Relaxed point defects in Zr5C3N2 (R-3m)

Each is one defect in a periodic cell, named by the atoms that it adds and removes. Nearby atoms may have rearranged, and its site needn't be the most stable one. Unless it was free, the lattice is the bulk crystal's, which may come from another functional.

One interstitial C atom (C22N14Zr35), relaxed in r2SCAN with the lattice free:
71
Lattice="-8.2359 -2.8825 0.023 6.5877 -5.762 0.0437 24.7045 -4.9035 13.573" pbc="T T T"
Zr -3.289 -5.772 0.046
Zr 0.001 -5.775 0.048
Zr 3.29 -5.778 0.049
Zr -1.647 -2.892 0.033
Zr 1.645 -2.889 0.029
Zr 0.005 -0.016 -0.001
C -1.643 -4.802 1.429
C 1.644 -4.803 1.431
C 4.941 -4.802 1.43
C -0.001 -1.925 1.418
C 3.292 -1.919 1.409
C 0.006 -7.689 1.452
C 3.3 -7.679 1.455
Zr 1.664 -6.712 2.739
Zr 4.943 -6.7 2.736
Zr 8.222 -6.711 2.735
Zr 0 -3.835 2.723
Zr 3.279 -3.827 2.678
Zr 6.613 -3.825 2.683
Zr 3.29 -9.594 2.766
N 3.257 -5.724 4.04
N 6.627 -5.731 4.038
N 4.945 -2.797 4.021
N 8.209 -8.647 4.146
N 9.901 -5.765 4.127
N 8.242 -2.895 4.088
N 4.946 -8.655 4.158
Zr 4.943 -4.621 5.305
Zr 6.572 -7.735 5.53
Zr 9.857 -7.691 5.507
Zr 13.205 -7.718 5.516
Zr 16.473 -7.711 5.486
Zr 11.545 -4.865 5.515
Zr 8.248 -4.83 5.456
C 4.938 -6.291 6.401
C 9.852 -9.611 6.823
C 13.199 -9.617 6.818
C 8.209 -6.776 6.825
C 14.854 -6.842 6.846
C 9.91 -3.915 6.799
C 11.507 -6.836 6.85
C 13.181 -4.4 7.223
Zr 18.135 -8.717 8.138
Zr 6.574 -5.826 8.109
Zr 14.849 -8.762 8.162
Zr 11.501 -8.735 8.153
Zr 9.87 -5.861 8.169
Zr 16.469 -5.859 8.159
Zr 13.175 -6.07 8.32
N 14.805 -10.687 9.542
N 16.497 -7.806 9.523
N 19.761 -7.798 9.51
N 18.112 -4.913 9.514
N 18.079 -10.722 9.63
N 13.174 -7.894 9.603
N 14.862 -4.967 9.584
Zr 19.763 -9.753 10.932
Zr 16.484 -9.742 10.934
Zr 23.043 -9.741 10.929
Zr 14.839 -6.864 10.946
Zr 18.119 -6.856 10.901
Zr 21.416 -6.859 10.902
Zr 26.329 -9.746 10.962
C 19.765 -11.65 12.239
C 23.062 -11.65 12.237
C 18.12 -8.766 12.206
C 21.406 -8.773 12.213
C 24.7 -8.764 12.217
C 19.761 -5.889 12.196
C 23.063 -5.889 12.192
Zr 19.766 -7.799 13.592
